Relaxed structures from a DFT study of the fcc Cu(111) / P-3m1 Pt2Al3(11-20) junction

They can include metastable forms and reference structures, such as a clean host or a free molecule. Learned potentials proposed many of the starting structures, and made any amorphous part.

The stack (Al45Cu100Pt30), relaxed in r2SCAN under constraints:
175
Lattice="8.8565 0 0 -0.0385 12.6662 0 0 0 32" pbc="T T F"
Cu 1.534 0.024 6.5
Cu 5.962 0.024 6.5
Cu 3.744 1.29 6.5
Cu 8.172 1.29 6.5
Cu 1.526 2.557 6.5
Cu 5.955 2.557 6.5
Cu 3.737 3.823 6.5
Cu 8.165 3.823 6.5
Cu 1.519 5.09 6.5
Cu 5.947 5.09 6.5
Cu 3.729 6.357 6.5
Cu 8.157 6.357 6.5
Cu 1.511 7.623 6.5
Cu 5.939 7.623 6.5
Cu 3.721 8.89 6.5
Cu 8.149 8.89 6.5
Cu 1.503 10.156 6.5
Cu 5.931 10.156 6.5
Cu 3.713 11.423 6.5
Cu 8.142 11.423 6.5
Cu 2.998 0.019 8.555
Cu 7.427 0.019 8.555
Cu 0.78 1.285 8.555
Cu 5.209 1.285 8.555
Cu 2.991 2.552 8.555
Cu 7.419 2.552 8.555
Cu 0.773 3.819 8.555
Cu 5.201 3.819 8.555
Cu 2.983 5.085 8.555
Cu 7.411 5.085 8.555
Cu 0.765 6.352 8.555
Cu 5.193 6.352 8.555
Cu 2.975 7.619 8.555
Cu 7.404 7.619 8.555
Cu 0.757 8.885 8.555
Cu 5.186 8.885 8.555
Cu 2.968 10.152 8.555
Cu 7.396 10.152 8.555
Cu 0.75 11.418 8.555
Cu 5.178 11.418 8.555
Cu 0.037 0.018 10.6
Cu 4.467 0.028 10.609
Cu 2.245 1.293 10.6
Cu 6.671 1.28 10.602
Cu 0.029 2.542 10.592
Cu 4.443 2.561 10.603
Cu 2.243 3.83 10.598
Cu 6.666 3.809 10.592
Cu 0.029 5.077 10.598
Cu 4.453 5.096 10.611
Cu 6.667 6.342 10.595
Cu 2.235 6.367 10.611
Cu 0.026 7.618 10.604
Cu 4.443 7.629 10.605
Cu 2.229 8.906 10.61
Cu 6.664 8.878 10.598
Cu 0.01 10.159 10.609
Cu 4.439 10.16 10.601
Cu 2.22 11.43 10.611
Cu 6.644 11.419 10.613
Cu 5.877 2.528 12.637
Cu 1.491 2.581 12.64
Cu 8.137 3.788 12.637
Cu 8.156 6.331 12.641
Cu 5.921 7.589 12.637
Cu 5.922 10.118 12.645
Cu 1.494 0.044 12.665
Cu 5.931 0.01 12.687
Cu 3.69 1.296 12.668
Cu 8.118 1.265 12.65
Cu 3.71 3.845 12.68
Cu 5.94 5.043 12.651
Cu 1.5 5.102 12.661
Cu 3.702 6.367 12.67
Cu 1.519 7.669 12.677
Cu 3.713 8.906 12.673
Cu 8.157 8.878 12.656
Cu 1.468 10.185 12.683
Cu 3.692 11.438 12.663
Cu 8.108 11.429 12.677
Cu 7.255 2.502 14.638
Cu 7.407 7.592 14.646
Cu 2.93 0.029 14.728
Cu 0.683 1.402 14.674
Cu 2.931 2.632 14.689
Cu 0.711 3.902 14.718
Cu 7.446 5.061 14.688
Cu 5.215 6.217 14.651
Cu 0.822 6.49 14.676
Cu 5.199 8.817 14.719
Cu 7.43 10.107 14.692
Cu 2.933 10.184 14.687
Cu 5.22 11.326 14.68
Cu 0.671 11.534 14.748
Cu 7.373 0.017 14.847
Cu 5.097 1.181 14.753
Cu 5.165 3.766 14.805
Cu 2.944 5.113 14.771
Cu 3.027 7.666 14.782
Cu 0.765 8.967 14.85
Al 5.732 2.194 16.871
Al 1.85 3.555 16.908
Al 6.424 5.056 16.923
Al 2.536 6.466 16.881
Al 3.58 9.276 16.92
Al 8.545 10.623 16.878
Al 0.729 0.815 17.035
Pt 3.241 1.487 16.964
Pt 8.208 2.862 16.961
Pt 0.092 5.673 16.965
Pt 5.056 7.157 16.973
Pt 6.084 9.992 16.954
Pt 2.144 11.293 16.953
Al 4.646 12.014 16.956
Al 7.57 7.731 17.073
Al 2.708 0.056 19.018
Pt 5.169 0.805 19.042
Al 7.684 1.419 19.023
Al 3.592 2.963 19.024
Pt 6.107 3.593 19.014
Al 8.577 4.283 19.026
Pt 2.181 5.016 19.016
Al 4.692 5.654 19.021
Al 0.604 7.174 19.032
Pt 3.116 7.811 19.043
Al 5.57 8.575 19.023
Pt 8.063 9.243 19.04
Al 1.731 9.854 19.029
Al 6.52 11.423 19.028
Pt 0.186 12.019 19.047
Al 0.649 0.86 21.14
Pt 3.168 1.491 21.143
Pt 8.086 2.9 21.147
Al 1.754 3.528 21.135
Al 6.535 5.083 21.132
Pt 0.202 5.707 21.148
Pt 5.118 7.12 21.142
Al 7.637 7.747 21.142
Al 3.567 9.304 21.144
Al 4.684 11.975 21.141
Al 5.633 2.192 21.153
Al 2.656 6.418 21.151
Pt 6.09 9.932 21.151
Al 8.555 10.636 21.162
Pt 2.163 11.347 21.15
Al 2.682 0.084 23.253
Pt 5.14 0.794 23.253
Al 7.665 1.415 23.253
Al 3.591 2.974 23.253
Pt 6.115 3.596 23.253
Al 8.574 4.306 23.253
Pt 2.175 5.016 23.253
Al 4.7 5.637 23.253
Al 0.626 7.196 23.253
Pt 3.15 7.818 23.253
Al 5.609 8.528 23.253
Pt 8.067 9.238 23.253
Al 1.735 9.859 23.253
Al 6.517 11.418 23.253
Pt 0.185 12.04 23.253
Al 0.645 0.863 25.369
Pt 3.17 1.485 25.369
Al 5.628 2.195 25.369
Pt 8.086 2.905 25.369
Al 1.755 3.526 25.369
Al 6.536 5.085 25.369
Pt 0.205 5.707 25.369
Al 2.663 6.417 25.369
Pt 5.121 7.127 25.369
Al 7.646 7.748 25.369
Al 3.571 9.307 25.369
Pt 6.096 9.929 25.369
Al 8.555 10.639 25.369
Pt 2.156 11.349 25.369
Al 4.681 11.97 25.369

The stack (Al45Cu100Pt30), relaxed in r2SCAN under constraints:
175
Lattice="8.8565 0 0 -0.0385 12.6662 0 0 0 32" pbc="T T F"
Cu 1.534 0.024 6.5
Cu 5.962 0.024 6.5
Cu 3.744 1.29 6.5
Cu 8.172 1.29 6.5
Cu 1.526 2.557 6.5
Cu 5.955 2.557 6.5
Cu 3.737 3.823 6.5
Cu 8.165 3.823 6.5
Cu 1.519 5.09 6.5
Cu 5.947 5.09 6.5
Cu 3.729 6.357 6.5
Cu 8.157 6.357 6.5
Cu 1.511 7.623 6.5
Cu 5.939 7.623 6.5
Cu 3.721 8.89 6.5
Cu 8.149 8.89 6.5
Cu 1.503 10.156 6.5
Cu 5.931 10.156 6.5
Cu 3.713 11.423 6.5
Cu 8.142 11.423 6.5
Cu 2.998 0.019 8.555
Cu 7.427 0.019 8.555
Cu 0.78 1.285 8.555
Cu 5.209 1.285 8.555
Cu 2.991 2.552 8.555
Cu 7.419 2.552 8.555
Cu 0.773 3.819 8.555
Cu 5.201 3.819 8.555
Cu 2.983 5.085 8.555
Cu 7.411 5.085 8.555
Cu 0.765 6.352 8.555
Cu 5.193 6.352 8.555
Cu 2.975 7.619 8.555
Cu 7.404 7.619 8.555
Cu 0.757 8.885 8.555
Cu 5.186 8.885 8.555
Cu 2.968 10.152 8.555
Cu 7.396 10.152 8.555
Cu 0.75 11.418 8.555
Cu 5.178 11.418 8.555
Cu 0.039 0.026 10.602
Cu 4.463 0.012 10.604
Cu 2.237 1.29 10.608
Cu 6.679 1.278 10.595
Cu 4.457 2.538 10.593
Cu 0.034 2.564 10.602
Cu 2.243 3.821 10.608
Cu 6.671 3.814 10.596
Cu 0.019 5.098 10.605
Cu 4.452 5.07 10.592
Cu 2.229 6.357 10.597
Cu 6.671 6.353 10.598
Cu 0.018 7.639 10.609
Cu 4.454 7.606 10.598
Cu 2.232 8.889 10.599
Cu 6.657 8.892 10.611
Cu 4.44 10.149 10.613
Cu 0.012 10.163 10.614
Cu 2.223 11.421 10.608
Cu 6.649 11.421 10.604
Cu 8.145 1.313 12.647
Cu 5.932 2.529 12.636
Cu 5.928 5.082 12.633
Cu 3.694 6.312 12.631
Cu 3.721 8.841 12.645
Cu 1.497 0.014 12.666
Cu 5.913 0.009 12.656
Cu 3.679 1.259 12.652
Cu 1.501 2.566 12.686
Cu 3.723 3.766 12.652
Cu 8.13 3.838 12.66
Cu 1.477 5.082 12.651
Cu 8.157 6.399 12.668
Cu 1.503 7.624 12.662
Cu 5.944 7.608 12.658
Cu 8.12 8.916 12.686
Cu 1.49 10.155 12.664
Cu 5.919 10.171 12.678
Cu 3.695 11.4 12.683
Cu 8.115 11.447 12.675
Cu 2.951 4.928 14.642
Cu 7.326 0.129 14.681
Cu 0.75 1.306 14.687
Cu 5.069 1.285 14.66
Cu 7.373 2.617 14.726
Cu 5.242 3.823 14.671
Cu 7.41 5.246 14.667
Cu 5.124 6.355 14.66
Cu 2.974 7.548 14.72
Cu 0.746 8.863 14.684
Cu 5.256 8.886 14.678
Cu 3.027 10.044 14.679
Cu 0.72 11.406 14.73
Cu 2.952 2.487 14.842
Cu 0.7 3.809 14.751
Cu 0.796 6.362 14.758
Cu 7.399 7.695 14.843
Cu 7.374 10.267 14.77
Cu 5.15 11.432 14.845
Cu 2.897 12.567 14.752
Al 3.739 0.835 16.872
Al 8.704 2.207 16.896
Al 0.657 5.082 16.887
Al 1.564 7.915 16.898
Al 6.524 9.278 16.879
Pt 1.262 0.158 16.962
Pt 6.204 1.483 16.953
Al 4.502 3.707 16.984
Pt 7.034 4.291 16.971
Pt 3.17 5.819 16.98
Al 5.695 6.387 17.021
Pt 4.066 8.626 16.959
Pt 0.138 9.954 16.956
Al 2.643 10.652 17.004
Al 7.575 12.124 17.008
Al 5.708 0.055 19.026
Al 1.623 1.612 19.027
Pt 4.142 2.231 19.026
Al 6.62 2.906 19.028
Pt 0.221 3.66 19.026
Al 2.732 4.301 19.025
Al 7.506 5.812 19.029
Pt 1.161 6.456 19.032
Al 3.62 7.211 19.032
Pt 6.103 7.882 19.032
Al 8.624 8.503 19.027
Al 4.546 10.061 19.029
Al 0.681 11.389 19.018
Pt 3.151 12.115 19.049
Pt 7.066 10.665 19.05
Pt 1.2 0.132 21.149
Al 8.646 2.171 21.142
Al 4.572 3.725 21.137
Pt 7.095 4.35 21.148
Pt 3.154 5.764 21.146
Al 5.675 6.389 21.141
Al 1.603 7.946 21.143
Pt 0.197 9.987 21.15
Al 2.716 10.616 21.144
Al 7.498 12.167 21.144
Al 3.665 0.834 21.16
Pt 6.121 1.542 21.152
Al 0.695 5.059 21.153
Pt 4.129 8.574 21.154
Al 6.588 9.28 21.162
Al 5.701 0.057 23.257
Al 1.626 1.616 23.257
Pt 4.151 2.237 23.257
Al 6.61 2.947 23.257
Pt 0.211 3.658 23.257
Al 2.736 4.279 23.257
Al 7.518 5.838 23.257
Pt 1.186 6.46 23.257
Al 3.645 7.17 23.257
Pt 6.103 7.88 23.257
Al 8.628 8.501 23.257
Al 4.553 10.06 23.257
Pt 7.078 10.682 23.257
Al 0.68 11.392 23.257
Pt 3.138 12.102 23.257
Pt 1.206 0.126 25.373
Al 3.664 0.836 25.373
Pt 6.122 1.546 25.373
Al 8.647 2.168 25.373
Al 4.572 3.727 25.373
Pt 7.097 4.348 25.373
Al 0.699 5.059 25.373
Pt 3.157 5.769 25.373
Al 5.682 6.39 25.373
Al 1.607 7.949 25.373
Pt 4.132 8.571 25.373
Al 6.59 9.281 25.373
Pt 0.192 9.991 25.373
Al 2.717 10.612 25.373
Al 7.499 12.171 25.373

The stack (Al45Cu99Pt30), relaxed in r2SCAN under constraints:
174
Lattice="8.8565 0 0 -0.0385 12.6662 0 0 0 32" pbc="T T F"
Cu 1.534 0.024 6.5
Cu 5.962 0.024 6.5
Cu 3.744 1.29 6.5
Cu 8.172 1.29 6.5
Cu 1.526 2.557 6.5
Cu 5.955 2.557 6.5
Cu 3.737 3.823 6.5
Cu 8.165 3.823 6.5
Cu 1.519 5.09 6.5
Cu 5.947 5.09 6.5
Cu 3.729 6.357 6.5
Cu 8.157 6.357 6.5
Cu 1.511 7.623 6.5
Cu 5.939 7.623 6.5
Cu 3.721 8.89 6.5
Cu 8.149 8.89 6.5
Cu 1.503 10.156 6.5
Cu 5.931 10.156 6.5
Cu 3.713 11.423 6.5
Cu 8.142 11.423 6.5
Cu 2.998 0.019 8.555
Cu 7.427 0.019 8.555
Cu 0.78 1.285 8.555
Cu 5.209 1.285 8.555
Cu 2.991 2.552 8.555
Cu 7.419 2.552 8.555
Cu 0.773 3.819 8.555
Cu 5.201 3.819 8.555
Cu 2.983 5.085 8.555
Cu 7.411 5.085 8.555
Cu 0.765 6.352 8.555
Cu 5.193 6.352 8.555
Cu 2.975 7.619 8.555
Cu 7.404 7.619 8.555
Cu 0.757 8.885 8.555
Cu 5.186 8.885 8.555
Cu 2.968 10.152 8.555
Cu 7.396 10.152 8.555
Cu 0.75 11.418 8.555
Cu 5.178 11.418 8.555
Cu 0.047 0.026 10.603
Cu 4.481 0.014 10.613
Cu 2.27 1.267 10.608
Cu 6.688 1.303 10.612
Cu 4.463 2.548 10.619
Cu 0.04 2.557 10.598
Cu 2.239 3.811 10.612
Cu 6.668 3.825 10.611
Cu 0.021 5.09 10.603
Cu 4.443 5.075 10.603
Cu 2.226 6.34 10.597
Cu 6.65 6.356 10.596
Cu -0.008 7.623 10.597
Cu 4.436 7.607 10.592
Cu 2.219 8.869 10.585
Cu 6.649 8.897 10.596
Cu 4.44 10.143 10.595
Cu 0.009 10.155 10.602
Cu 2.226 11.405 10.6
Cu 6.654 11.433 10.609
Cu 1.533 2.486 12.644
Cu 3.668 6.323 12.647
Cu 1.423 7.584 12.621
Cu 5.893 7.649 12.633
Cu 3.683 8.86 12.632
Cu 1.497 10.102 12.64
Cu 5.975 0.068 12.679
Cu 3.76 1.233 12.702
Cu 8.183 1.292 12.669
Cu 5.924 2.574 12.693
Cu 3.697 3.802 12.688
Cu 8.148 3.826 12.652
Cu 1.487 5.06 12.674
Cu 5.896 5.103 12.66
Cu 8.092 6.353 12.654
Cu 8.112 8.907 12.668
Cu 5.9 10.182 12.658
Cu 3.702 11.407 12.658
Cu 8.126 11.428 12.658
Cu 1.511 12.638 12.663
Cu 2.795 7.569 14.617
Cu 0.755 11.258 14.628
Cu 0.819 1.163 14.708
Cu 3.031 2.431 14.691
Cu 7.415 2.571 14.679
Cu 0.847 3.694 14.662
Cu 5.11 3.93 14.744
Cu 7.34 5.066 14.707
Cu 0.644 6.223 14.724
Cu 5.094 6.476 14.67
Cu 7.34 7.686 14.677
Cu 5.106 8.979 14.7
Cu 2.986 10.159 14.673
Cu 7.33 10.167 14.747
Cu 5.178 11.601 14.668
Cu 7.472 0.049 14.768
Cu 2.929 5.083 14.843
Cu 0.713 8.82 14.783
Cu 5.247 1.38 14.883
Al 3.173 0.133 16.688
Al 1.242 7.225 16.843
Al 8.006 1.624 16.919
Pt 1.652 2.32 16.924
Al 4.13 2.939 16.85
Pt 6.576 3.637 16.933
Al 0.218 4.357 16.926
Pt 7.616 6.494 16.936
Pt 3.732 7.866 16.941
Al 6.224 8.558 16.883
Al 1.965 10.095 16.908
Pt 4.477 10.687 16.906
Al 6.918 11.488 16.853
Pt 0.58 12.176 16.931
Al 5.095 5.805 16.997
Al 4.942 12.176 18.949
Pt 7.532 0.145 19.007
Al 1.167 0.868 18.979
Pt 3.62 1.57 18.983
Al 6.138 2.181 19
Al 2.078 3.755 18.994
Pt 4.602 4.356 19.012
Al 7.084 5.064 18.988
Pt 0.691 5.814 19.009
Al 3.202 6.419 18.991
Al 7.968 7.973 18.993
Pt 1.629 8.607 18.979
Al 4.096 9.293 18.991
Pt 6.546 10.024 18.977
Al 0.203 10.658 18.983
Al 3.2 0.084 21.093
Al 7.982 1.639 21.101
Pt 1.644 2.264 21.112
Al 4.109 2.957 21.112
Pt 6.573 3.679 21.113
Al 0.24 4.309 21.102
Al 5.024 5.861 21.106
Pt 7.543 6.493 21.107
Al 1.152 7.195 21.115
Pt 3.604 7.902 21.11
Al 6.128 8.532 21.097
Al 2.054 10.087 21.099
Pt 4.574 10.709 21.108
Al 7.024 11.426 21.111
Pt 0.637 12.122 21.104
Pt 7.564 0.15 23.214
Al 1.165 0.86 23.214
Pt 3.624 1.57 23.214
Al 6.148 2.191 23.214
Al 2.074 3.75 23.214
Pt 4.599 4.372 23.214
Al 7.057 5.082 23.214
Pt 0.659 5.792 23.214
Al 3.183 6.413 23.214
Al 7.965 7.972 23.214
Pt 1.634 8.594 23.214
Al 4.092 9.304 23.214
Pt 6.55 10.014 23.214
Al 0.218 10.635 23.214
Al 5 12.194 23.214
Al 3.203 0.08 25.331
Al 7.984 1.639 25.331
Pt 1.653 2.261 25.331
Al 4.111 2.971 25.331
Pt 6.569 3.681 25.331
Al 0.238 4.302 25.331
Al 5.019 5.861 25.331
Pt 7.544 6.483 25.331
Al 1.146 7.193 25.331
Pt 3.604 7.903 25.331
Al 6.129 8.524 25.331
Al 2.054 10.083 25.331
Pt 4.579 10.705 25.331
Al 7.038 11.415 25.331
Pt 0.639 12.125 25.331

The stack (Al45Cu98Pt30), relaxed in r2SCAN under constraints:
173
Lattice="8.8565 0 0 -0.0385 12.6662 0 0 0 32" pbc="T T F"
Cu 1.534 0.024 6.5
Cu 5.962 0.024 6.5
Cu 3.744 1.29 6.5
Cu 8.172 1.29 6.5
Cu 1.526 2.557 6.5
Cu 5.955 2.557 6.5
Cu 3.737 3.823 6.5
Cu 8.165 3.823 6.5
Cu 1.519 5.09 6.5
Cu 5.947 5.09 6.5
Cu 3.729 6.357 6.5
Cu 8.157 6.357 6.5
Cu 1.511 7.623 6.5
Cu 5.939 7.623 6.5
Cu 3.721 8.89 6.5
Cu 8.149 8.89 6.5
Cu 1.503 10.156 6.5
Cu 5.931 10.156 6.5
Cu 3.713 11.423 6.5
Cu 8.142 11.423 6.5
Cu 2.998 0.019 8.555
Cu 7.427 0.019 8.555
Cu 0.78 1.285 8.555
Cu 5.209 1.285 8.555
Cu 2.991 2.552 8.555
Cu 7.419 2.552 8.555
Cu 0.773 3.819 8.555
Cu 5.201 3.819 8.555
Cu 2.983 5.085 8.555
Cu 7.411 5.085 8.555
Cu 0.765 6.352 8.555
Cu 5.193 6.352 8.555
Cu 2.975 7.619 8.555
Cu 7.404 7.619 8.555
Cu 0.757 8.885 8.555
Cu 5.186 8.885 8.555
Cu 2.968 10.152 8.555
Cu 7.396 10.152 8.555
Cu 0.75 11.418 8.555
Cu 5.178 11.418 8.555
Cu 0.045 0.046 10.616
Cu 4.494 0.005 10.599
Cu 2.258 1.288 10.588
Cu 6.677 1.295 10.632
Cu 0.02 2.572 10.615
Cu 4.457 2.551 10.607
Cu 2.237 3.824 10.593
Cu 6.648 3.834 10.616
Cu 0 5.1 10.594
Cu 4.438 5.091 10.607
Cu 2.203 6.358 10.595
Cu 6.647 6.356 10.6
Cu 0.009 7.634 10.592
Cu 4.426 7.613 10.586
Cu 2.224 8.891 10.613
Cu 6.659 8.886 10.581
Cu 4.444 10.136 10.587
Cu 0.025 10.173 10.62
Cu 2.228 11.418 10.607
Cu 6.673 11.423 10.608
Cu 3.762 1.218 12.627
Cu 1.523 2.546 12.629
Cu 1.439 5.084 12.629
Cu 3.608 6.373 12.641
Cu 8.096 6.421 12.648
Cu 5.861 7.642 12.627
Cu 8.083 8.933 12.639
Cu 5.911 10.141 12.629
Cu 3.742 11.36 12.635
Cu 1.524 12.66 12.647
Cu 8.152 1.334 12.699
Cu 5.916 2.59 12.693
Cu 3.709 3.818 12.652
Cu 8.094 3.876 12.669
Cu 5.854 5.14 12.697
Cu 1.46 7.655 12.671
Cu 3.703 8.872 12.666
Cu 1.521 10.14 12.719
Cu 8.168 11.465 12.696
Cu 5.952 12.638 12.712
Cu 0.888 1.226 14.643
Cu 3.126 2.44 14.634
Cu 5.289 1.259 14.659
Cu 0.734 3.748 14.67
Cu 2.877 4.989 14.663
Cu 7.313 5.266 14.686
Cu 0.78 6.399 14.663
Cu 4.862 6.601 14.672
Cu 7.173 7.741 14.682
Cu 0.511 8.881 14.696
Cu 4.553 10.055 14.68
Cu 7.23 10.4 14.677
Cu 3.06 12.479 14.668
Cu 7.352 2.698 14.765
Cu 2.828 8.026 14.835
Cu 0.789 11.383 14.764
Cu 7.508 0.157 14.852
Cu 5.163 3.973 14.862
Pt 3.017 10.598 16.698
Al 5.608 11.347 16.675
Al 6.485 1.515 16.823
Al 3.628 5.752 16.809
Al 8.579 7.103 16.826
Al 4.509 8.549 16.779
Al 0.535 10 16.838
Al 1.554 0.132 16.852
Pt 4.028 0.833 16.886
Pt 0.094 2.168 16.887
Al 7.509 4.327 16.927
Pt 1.169 5.064 16.882
Pt 6.108 6.363 16.883
Pt 6.971 9.211 16.891
Al 2.567 2.852 16.955
Pt 6.026 0.075 18.923
Al 8.559 0.699 18.938
Al 0.613 3.617 18.934
Al 5.611 4.929 18.949
Al 1.532 6.508 18.947
Pt 4.058 7.124 18.932
Al 6.522 7.802 18.937
Al 2.645 9.168 18.863
Al 7.377 10.699 18.918
Pt 1.084 11.323 18.938
Al 3.546 11.999 18.858
Al 4.482 2.272 18.957
Pt 7.005 2.87 18.974
Pt 3.091 4.334 18.966
Pt 0.12 8.543 18.96
Al 1.549 0.157 21.042
Pt 4.06 0.78 21.048
Al 4.471 8.609 21.037
Pt 3.062 10.645 21.025
Al 5.574 11.269 21.043
Al 6.523 1.472 21.059
Pt 0.133 2.192 21.055
Al 2.649 2.824 21.054
Al 7.438 4.38 21.059
Pt 1.101 5.011 21.058
Al 3.566 5.723 21.064
Pt 6.024 6.423 21.06
Al 8.544 7.048 21.052
Pt 6.994 9.235 21.058
Al 0.606 9.931 21.061
Pt 6.04 0.092 23.158
Al 8.565 0.714 23.158
Al 4.49 2.273 23.158
Pt 7.015 2.894 23.158
Al 0.617 3.604 23.158
Pt 3.075 4.314 23.158
Al 5.6 4.936 23.158
Al 1.525 6.495 23.158
Pt 4.05 7.116 23.158
Al 6.508 7.826 23.158
Pt 0.11 8.536 23.158
Al 2.635 9.158 23.158
Al 7.417 10.717 23.158
Pt 1.085 11.338 23.158
Al 3.543 12.048 23.158
Al 1.545 0.162 25.274
Pt 4.069 0.783 25.274
Al 6.528 1.493 25.274
Pt 0.129 2.203 25.274
Al 2.654 2.825 25.274
Al 7.436 4.384 25.274
Pt 1.104 5.005 25.274
Al 3.563 5.715 25.274
Pt 6.021 6.425 25.274
Al 8.546 7.047 25.274
Al 4.471 8.606 25.274
Pt 6.996 9.227 25.274
Al 0.598 9.937 25.274
Pt 3.056 10.647 25.274
Al 5.581 11.269 25.274

The stack (Al45Cu97Pt30), relaxed in r2SCAN under constraints:
172
Lattice="8.8565 0 0 -0.0385 12.6662 0 0 0 32" pbc="T T F"
Cu 1.534 0.024 6.5
Cu 5.962 0.024 6.5
Cu 3.744 1.29 6.5
Cu 8.172 1.29 6.5
Cu 1.526 2.557 6.5
Cu 5.955 2.557 6.5
Cu 3.737 3.823 6.5
Cu 8.165 3.823 6.5
Cu 1.519 5.09 6.5
Cu 5.947 5.09 6.5
Cu 3.729 6.357 6.5
Cu 8.157 6.357 6.5
Cu 1.511 7.623 6.5
Cu 5.939 7.623 6.5
Cu 3.721 8.89 6.5
Cu 8.149 8.89 6.5
Cu 1.503 10.156 6.5
Cu 5.931 10.156 6.5
Cu 3.713 11.423 6.5
Cu 8.142 11.423 6.5
Cu 2.998 0.019 8.555
Cu 7.427 0.019 8.555
Cu 0.78 1.285 8.555
Cu 5.209 1.285 8.555
Cu 2.991 2.552 8.555
Cu 7.419 2.552 8.555
Cu 0.773 3.819 8.555
Cu 5.201 3.819 8.555
Cu 2.983 5.085 8.555
Cu 7.411 5.085 8.555
Cu 0.765 6.352 8.555
Cu 5.193 6.352 8.555
Cu 2.975 7.619 8.555
Cu 7.404 7.619 8.555
Cu 0.757 8.885 8.555
Cu 5.186 8.885 8.555
Cu 2.968 10.152 8.555
Cu 7.396 10.152 8.555
Cu 0.75 11.418 8.555
Cu 5.178 11.418 8.555
Cu 0.031 0.007 10.61
Cu 4.487 0.049 10.591
Cu 2.21 1.25 10.591
Cu 6.671 1.322 10.61
Cu 0.024 2.558 10.602
Cu 4.414 2.567 10.567
Cu 2.228 3.792 10.598
Cu 6.645 3.849 10.591
Cu -0.01 5.08 10.603
Cu 4.45 5.105 10.637
Cu 2.251 6.31 10.641
Cu 6.666 6.378 10.594
Cu 0.028 7.603 10.605
Cu 4.444 7.604 10.623
Cu 2.236 8.835 10.58
Cu 6.682 8.929 10.594
Cu 4.449 10.138 10.588
Cu 0.03 10.157 10.599
Cu 2.239 11.41 10.598
Cu 6.632 11.454 10.626
Cu 3.606 1.287 12.605
Cu 8.178 1.274 12.632
Cu 5.765 2.647 12.591
Cu 1.389 4.947 12.631
Cu 5.942 7.747 12.599
Cu 3.698 8.866 12.65
Cu 8.236 8.863 12.646
Cu 1.61 10.05 12.59
Cu 3.8 11.467 12.59
Cu 5.967 0.158 12.742
Cu 1.51 2.461 12.673
Cu 8.044 3.746 12.664
Cu 3.672 3.902 12.657
Cu 5.934 5.194 12.685
Cu 8.101 6.334 12.697
Cu 1.484 7.476 12.694
Cu 5.895 10.206 12.694
Cu 8.076 11.357 12.675
Cu 1.42 12.518 12.735
Cu 3.728 6.381 12.905
Cu 6.876 2.104 14.579
Cu 0.559 10.531 14.613
Cu 8.295 0.044 14.748
Cu 4.585 1.314 14.72
Cu 0.311 2.785 14.715
Cu 5.181 4.125 14.719
Cu 1.941 5.832 14.727
Cu 6.063 6.822 14.747
Cu 2.317 8.47 14.745
Cu 7.195 9.597 14.69
Cu 2.975 11.077 14.727
Cu 2.033 0.891 14.832
Cu 2.768 3.238 14.793
Cu 7.769 5.014 14.761
Cu 8.747 7.449 14.775
Cu 4.786 9.209 14.776
Cu 5.603 11.583 14.821
Al 0.928 4.219 16.611
Al 3.822 12.562 16.639
Pt 6.347 0.616 16.719
Pt 3.403 4.849 16.736
Pt 4.321 7.617 16.741
Al 6.799 8.272 16.688
Al 7.657 11.175 16.706
Pt 1.35 11.864 16.748
Al 0.037 1.294 16.8
Al 4.797 2.766 16.786
Pt 7.347 3.426 16.769
Al 5.899 5.45 16.817
Pt 0.378 9.06 16.765
Al 2.928 9.703 16.821
Al 1.829 7.048 16.852
Al 1.844 0.68 18.829
Pt 4.358 1.294 18.838
Al 6.832 2.012 18.821
Al 2.957 3.36 18.811
Al 7.738 4.897 18.843
Pt 1.391 5.521 18.848
Al 3.863 6.229 18.832
Al -0.024 7.58 18.847
Al 4.764 9.115 18.82
Pt 7.265 9.741 18.848
Al 0.869 10.483 18.826
Pt 3.361 11.182 18.844
Al 5.883 11.806 18.807
Pt 0.453 2.746 18.858
Pt 6.326 6.948 18.87
Pt 6.341 0.613 20.946
Al 0.006 1.242 20.941
Al 4.787 2.791 20.939
Pt 3.373 4.831 20.95
Al 1.827 7.02 20.948
Pt 4.343 7.646 20.949
Al 2.927 9.684 20.941
Al 7.71 11.24 20.941
Pt 7.308 3.421 20.955
Al 0.917 4.125 20.969
Al 5.889 5.454 20.958
Al 6.798 8.362 20.968
Pt 0.408 9.058 20.951
Pt 1.379 11.868 20.95
Al 3.844 12.571 20.96
Al 1.841 0.686 23.056
Pt 4.366 1.308 23.056
Al 6.824 2.018 23.056
Pt 0.426 2.728 23.056
Al 2.95 3.349 23.056
Al 7.732 4.908 23.056
Pt 1.401 5.53 23.056
Al 3.859 6.24 23.056
Pt 6.317 6.95 23.056
Al -0.015 7.571 23.056
Al 4.767 9.13 23.056
Pt 7.292 9.752 23.056
Al 0.894 10.462 23.056
Pt 3.352 11.172 23.056
Al 5.877 11.793 23.056
Pt 6.336 0.617 25.172
Al 0.005 1.238 25.172
Al 4.786 2.797 25.172
Pt 7.311 3.419 25.172
Al 0.913 4.129 25.172
Pt 3.371 4.839 25.172
Al 5.896 5.46 25.172
Al 1.821 7.019 25.172
Pt 4.346 7.641 25.172
Al 6.805 8.351 25.172
Pt 0.406 9.061 25.172
Al 2.931 9.682 25.172
Al 7.713 11.241 25.172
Pt 1.381 11.863 25.172
Al 3.84 12.573 25.172
